Relaxed structures: Hg0.375Cd0.25Mg0.375S/Hg0.3125Zn0.5625Cd0.125S0.125Se0.875 on InP(110)

Each layer is strained to the substrate's lattice, and an alloy is one quasirandom cell.

Bulk Hg0.375Cd0.25Mg0.375S, strained in its (110) plane (4 Cd, 6 Hg, 6 Mg and 16 S atoms), relaxed in r2SCAN+rVV10:
32
Lattice="8.3226 0 0 0 11.77 0 0 0 8.071" pbc="T T T"
S 6.15 4.447 0.945
S 2.139 4.525 1.002
Mg 4.165 5.915 0.978
Hg 8.285 5.886 0.952
S 2.083 10.217 0.952
S 6.252 10.199 0.955
Hg 0.002 11.721 1.003
Hg 4.173 11.709 0.993
S 4.178 1.488 3.036
S 8.312 1.511 3.039
Cd 6.237 3.001 3.044
S 4.165 7.257 3.029
Cd 2.09 8.75 3.035
Cd 6.23 8.753 3.039
Hg 2.09 2.983 3.054
S 8.317 7.306 3.097
S 6.239 4.514 5.108
S 2.094 4.584 5.067
Mg 4.177 5.904 5.076
Mg 8.316 5.861 5.074
S 6.208 10.237 5.098
S 2.097 10.25 5.095
Cd 4.155 11.74 5.064
Hg 8.308 11.708 5.077
Mg 6.242 2.997 7.041
S 0.001 7.44 6.964
Mg 2.093 8.764 7.04
Mg 6.237 8.758 7.043
S 4.249 1.546 7.05
S 8.259 1.574 7.069
Hg 2.101 2.931 7.056
S 4.165 7.383 7.06

Bulk Hg0.3125Zn0.5625Cd0.125S0.125Se0.875, strained in its (110) plane (2 Cd, 5 Hg, 2 S, 14 Se and 9 Zn atoms), relaxed in r2SCAN+rVV10:
32
Lattice="8.3226 0 0 0 11.77 0 0 0 8.1717" pbc="T T T"
Se 6.233 4.574 1.133
Zn 0.018 5.901 1.091
Zn 4.146 5.907 1.074
Se 2.239 10.202 1.055
Hg 0.053 11.713 1.108
Zn 4.131 0.044 1.158
Se 2.09 4.551 1.169
Se 6.102 10.325 1.173
S 4.139 1.627 2.927
Zn 6.131 2.972 3.016
Se 8.32 7.467 2.966
Zn 2.114 8.746 3.037
Zn 6.202 8.742 3.036
Se 0.015 1.777 3.061
Zn 2.19 3.003 3.078
Se 4.155 7.345 3.07
S 2.217 4.425 4.947
Hg 4.13 0.035 4.962
Se 6.105 4.443 4.989
Cd 0.062 5.821 5.037
Zn 4.079 5.84 5.032
Se 6.229 10.176 4.991
Hg 0.047 11.728 5
Se 2.105 10.059 5.109
Se 0.011 1.509 7.139
Hg 2.136 3.085 7.135
Se 4.022 7.169 7.133
Cd 6.19 3.008 7.189
Se 0.123 7.295 7.248
Zn 2.123 8.746 7.207
Hg 6.185 8.727 7.209
Se 4.152 1.359 7.267

A superlattice of the two layers (12 Cd, 22 Hg, 12 Mg, 36 S, 28 Se and 18 Zn atoms), relaxed in r2SCAN:
128
Lattice="8.3226 0 0 0 11.77 0 0 0 32.4855" pbc="T T T"
S 2.088 10.07 0.924
Hg 0.045 11.639 1.04
S 2.143 4.46 1.078
S 6.161 4.458 1.097
Mg 4.148 5.84 1.093
Hg 8.312 5.863 1.086
S 6.247 10.183 1.085
Hg 4.129 11.627 1.062
S 4.174 1.411 3.108
S 8.317 1.42 3.101
Hg 2.081 2.894 3.114
Cd 6.244 2.911 3.123
S 4.166 7.196 3.114
Cd 2.094 8.681 3.071
Cd 6.226 8.693 3.129
S 8.316 7.263 3.225
S 2.087 4.527 5.114
Mg 4.183 5.821 5.149
S 2.103 10.172 5.148
Hg 8.312 11.626 5.145
Cd 4.155 11.675 5.148
S 6.239 4.437 5.188
Mg 8.304 5.796 5.173
S 6.205 10.169 5.196
S 4.244 1.487 7.134
S 8.259 1.516 7.122
Hg 2.098 2.882 7.102
Mg 6.24 2.926 7.119
S 4.162 7.307 7.123
S 8.318 7.376 7.054
Mg 2.094 8.684 7.099
Mg 6.225 8.682 7.128
S 6.151 4.387 9.078
S 2.149 4.465 9.132
Hg 8.293 5.823 9.114
Mg 4.172 5.853 9.111
S 2.087 10.145 9.074
S 6.245 10.139 9.091
Hg 0.005 11.65 9.109
Hg 4.166 11.659 9.159
S 8.316 1.443 11.144
S 4.174 1.412 11.223
Hg 2.088 2.922 11.179
Cd 6.236 2.926 11.163
S 4.165 7.19 11.159
Cd 2.095 8.688 11.163
Cd 6.225 8.69 11.167
S 8.316 7.249 11.256
S 2.089 4.541 13.182
S 6.233 4.461 13.214
Mg 4.177 5.829 13.197
Mg 8.307 5.811 13.23
S 2.097 10.168 13.243
S 6.218 10.163 13.234
Hg 8.318 11.642 13.188
Cd 4.157 11.664 13.267
S 8.259 1.567 15.111
Mg 6.233 2.946 15.132
Hg 2.102 2.921 15.201
S 0.002 7.348 15.176
S 4.169 7.326 15.171
Mg 2.098 8.701 15.201
Mg 6.234 8.7 15.182
S 4.243 1.479 15.268
Se 6.239 4.578 17.139
Zn 4.189 5.999 17.112
Zn 8.313 5.977 17.091
Hg 0.009 0.003 17.194
Zn 4.183 0.176 17.215
Se 2.104 4.646 17.239
Se 6.091 10.343 17.181
Se 2.254 10.359 17.205
S 4.171 1.715 19.018
Se 0.012 7.532 18.997
Se 0.034 1.862 19.124
Zn 6.154 3.079 19.097
Se 4.162 7.408 19.141
Zn 2.126 8.835 19.134
Zn 6.211 8.812 19.099
Zn 2.218 3.101 19.152
Hg 4.144 0.088 21.025
S 2.224 4.497 21.036
Hg 0.06 0.039 21.053
Se 6.118 4.529 21.072
Cd 0.075 5.905 21.083
Zn 4.084 5.914 21.109
Se 6.247 10.24 21.053
Se 2.108 10.128 21.21
Se 0.007 1.56 23.22
Hg 2.121 3.144 23.22
Se 4.024 7.236 23.216
Se 4.153 1.431 23.322
Cd 6.197 3.074 23.266
Se 0.122 7.36 23.31
Zn 2.12 8.806 23.298
Hg 6.186 8.794 23.278
Zn 0.006 5.97 25.322
Zn 4.141 5.965 25.324
Se 2.238 10.264 25.311
Zn 4.129 0.11 25.371
Se 2.079 4.617 25.42
Se 6.228 4.631 25.391
Se 6.092 10.381 25.423
Hg 0.045 11.761 25.363
S 4.128 1.696 27.138
Se 8.313 7.533 27.195
Se 0.002 1.824 27.329
Zn 6.122 3.034 27.282
Zn 2.17 3.059 27.322
Se 4.149 7.397 27.324
Zn 2.111 8.806 27.295
Zn 6.192 8.804 27.296
Hg 4.129 0.089 29.141
S 2.207 4.471 29.199
Cd 0.049 5.856 29.236
Hg 0.039 0.022 29.277
Se 6.098 4.479 29.273
Zn 4.075 5.892 29.285
Se 6.221 10.233 29.255
Se 2.102 10.128 29.358
Se 4.15 1.432 31.425
Hg 2.126 3.143 31.394
Se 3.993 7.206 31.386
Se 0.109 7.371 31.407
Zn 2.107 8.796 31.446
Se 0.021 1.524 31.472
Cd 6.211 3.044 31.49
Hg 6.146 8.749 31.454
